Relaxed structures from a DFT study of a free-standing (001) film of 6 cation layers cut from tetragonal (P42/nmc) HfO2; indexed on a 3.6 × 3.6 × 5.2 Å cell, bare

They can include metastable forms, forms that only their symmetry keeps from distorting, and reference structures, such as a clean host or a free molecule. Many lattices were held, and may come from another functional. Learned potentials proposed many of the starting structures, and made any amorphous part.

A film (12 Hf and 24 O atoms), relaxed in r2SCAN+rVV10:
36
Lattice="5.0421 0 0 0 5.0421 0 0 0 28.9" pbc="T T F"
O 1.104 1.412 6.981
O 3.625 3.933 6.981
Hf 2.355 0.161 7.919
Hf 4.876 2.682 7.919
O 3.654 1.383 8.848
O 1.133 3.904 8.848
O 1.179 1.336 9.586
O 3.7 3.858 9.586
Hf 2.523 2.514 10.553
Hf 0.002 5.035 10.554
O 3.774 1.261 11.545
O 1.253 3.782 11.545
O 1.259 1.255 12.152
O 3.78 3.776 12.152
Hf 5.041 2.518 13.153
Hf 2.52 5.039 13.153
O 3.793 1.245 14.161
O 1.272 3.766 14.161
O 1.272 1.245 14.74
O 3.793 3.766 14.74
Hf 2.522 2.517 15.748
Hf 0.001 5.038 15.747
O 3.782 1.255 16.749
O 1.261 3.776 16.749
O 1.255 1.26 17.356
O 3.776 3.781 17.356
Hf 0.003 2.512 18.347
Hf 2.524 5.033 18.347
O 3.704 1.333 19.315
O 1.183 3.854 19.315
O 1.139 1.377 20.051
O 3.66 3.898 20.051
Hf 4.885 0.152 20.981
Hf 2.364 2.673 20.981
O 3.633 1.403 21.919
O 1.112 3.924 21.919
